Relaxed structures: Fm-3m MgO(100) on Pm-3m KZnF3(100)

2 cells of MgO(100) on 1 of KZnF3(100), with [010] along [010]; the film is strained by −3.6% and −3.6% in the plane and +2.3% along its normal. The learned potential PET-MAD placed the film on the substrate, for up to three pairs of terminations. DFT then relaxed up to 6 Å on each side of the interface, with the rest of the substrate held and the rest of the film rigid, and the same atoms of each slab alone.

The interface (15 F, 5 K, 18 Mg, 18 O and 5 Zn atoms), relaxed in r2SCAN+rVV10:
61
Lattice="4.0344 0 0 0 4.0344 0 0 0 51.2" pbc="T T F"
F 2.012 2.016 6.889
K 4.032 4.032 7.057
F 2.014 0 8.925
Zn 2.014 2.017 8.882
F 4.032 2.014 8.925
F 2.016 2.016 10.911
K 4.033 4.03 10.947
F 2.017 0 12.927
F 0 2.017 12.927
Zn 2.017 2.017 12.927
K 0 0 14.944
F 2.017 2.017 14.944
F 2.017 0 16.961
F 0 2.017 16.961
Zn 2.017 2.017 16.961
K 0 0 18.979
F 2.017 2.017 18.979
F 2.017 0 20.995
F 0 2.017 20.995
Zn 2.017 2.017 20.991
F 2.017 2.017 23.005
K 0.003 4.031 23.028
F 2.018 0.001 25.001
F 0 2.015 25.001
Zn 2.018 2.017 25.003
O 2.018 2.016 27.042
Mg 0.001 2.016 27.15
Mg 2.018 4.033 27.15
O 0 4.034 27.259
O 0.001 2.016 29.328
Mg 0.001 4.033 29.31
O 2.018 4.033 29.328
Mg 2.018 2.016 29.356
Mg 0.001 2.016 31.482
O 2.018 2.016 31.48
O 0.001 4.033 31.485
Mg 2.018 4.033 31.482
O 0.001 2.016 33.631
Mg 2.018 2.016 33.631
Mg 0.001 4.033 33.631
O 2.018 4.033 33.631
Mg 0.001 2.016 35.771
O 2.018 2.016 35.771
O 0.001 4.033 35.771
Mg 2.018 4.033 35.771
O 0.001 2.016 37.912
Mg 2.018 2.016 37.912
Mg 0.001 4.033 37.912
O 2.018 4.033 37.912
O 2.017 2.015 40.035
O 0 4.032 40.035
Mg 0 2.015 40.056
Mg 2.017 4.032 40.056
Mg 2.016 2.014 42.192
O 4.033 2.014 42.172
O 2.016 4.031 42.172
Mg 4.034 4.031 42.192
O 2.017 2.013 44.335
Mg 4.034 2.013 44.327
Mg 2.016 4.03 44.327
O 4.034 4.03 44.335

The strained slab of Fm-3m MgO(100) alone (18 Mg and 18 O atoms), relaxed in r2SCAN+rVV10:
36
Lattice="4.0344 0 0 0 4.0344 0 0 0 30.24" pbc="T T F"
Mg 0.002 2.017 6.545
O 2.019 2.017 6.509
O 0.002 4.034 6.509
Mg 2.019 4.034 6.545
Mg 0.002 0 8.677
O 2.019 0 8.683
O 0.002 2.017 8.683
Mg 2.019 2.017 8.677
O 0.002 0 10.831
Mg 2.019 0 10.83
Mg 0.002 2.017 10.83
O 2.019 2.017 10.831
Mg 0.002 0 12.979
O 2.019 0 12.979
O 0.002 2.017 12.979
Mg 2.019 2.017 12.979
O 0.002 0 15.12
Mg 2.019 0 15.12
Mg 0.002 2.017 15.12
O 2.019 2.017 15.12
Mg 0.002 0 17.261
O 2.019 0 17.261
O 0.002 2.017 17.261
Mg 2.019 2.017 17.261
Mg 0.001 2.016 19.405
O 2.018 2.016 19.384
O 0.001 4.033 19.384
Mg 2.018 4.033 19.405
O 0 2.015 21.521
Mg 2.018 2.015 21.541
Mg 0 4.032 21.541
O 2.017 4.032 21.521
Mg 0 2.014 23.675
O 2.018 2.014 23.684
O 0 4.031 23.684
Mg 2.018 4.031 23.675

The interface (15 F, 5 K, 18 Mg, 18 O and 5 Zn atoms), relaxed in r2SCAN+rVV10:
61
Lattice="4.0344 0 0 0 4.0344 0 0 0 51.2" pbc="T T F"
F 4.028 2.02 6.699
F 2.008 4.033 6.697
Zn 2.01 2.018 6.765
K 4.029 4.034 8.684
F 2.013 2.017 8.752
F 2.013 0.002 10.763
Zn 2.013 2.019 10.766
F 4.03 2.017 10.761
K 0 0 12.777
F 2.017 2.017 12.777
F 2.017 0 14.794
F 0 2.017 14.794
Zn 2.017 2.017 14.794
K 0 0 16.811
F 2.017 2.017 16.811
F 2.017 0 18.828
F 0 2.017 18.828
Zn 2.017 2.017 18.828
K 0.001 0.001 20.809
F 2.018 2.019 20.843
F 2.019 0.004 22.818
F 0.002 2.02 22.818
Zn 2.019 2.021 22.877
K 0.002 0.002 24.663
F 2.022 2.025 24.883
Mg 2.025 2.031 27.071
O 2.026 0.014 27.28
O 0.008 2.032 27.28
Mg 0.008 0.015 27.523
O 0.008 0.015 29.523
Mg 2.026 0.015 29.51
Mg 0.008 2.032 29.51
O 2.026 2.032 29.524
Mg 0.009 0.015 31.682
O 2.026 0.015 31.67
O 0.009 2.032 31.67
Mg 2.026 2.032 31.662
O 0.009 0.015 33.823
Mg 2.026 0.015 33.823
Mg 0.009 2.032 33.823
O 2.026 2.032 33.823
Mg 0.009 0.015 35.963
O 2.026 0.015 35.963
O 0.009 2.032 35.963
Mg 2.026 2.032 35.963
O 0.009 0.015 38.104
Mg 2.026 0.015 38.104
Mg 0.009 2.032 38.104
O 2.026 2.032 38.104
Mg 0.008 0.014 40.248
O 2.025 0.014 40.227
O 0.008 2.031 40.227
Mg 2.025 2.031 40.248
O 0.007 0.013 42.364
Mg 2.024 0.013 42.384
Mg 0.007 2.03 42.384
O 2.024 2.03 42.364
Mg 0.007 0.012 44.519
O 2.025 0.012 44.527
O 0.007 2.029 44.527
Mg 2.024 2.029 44.519
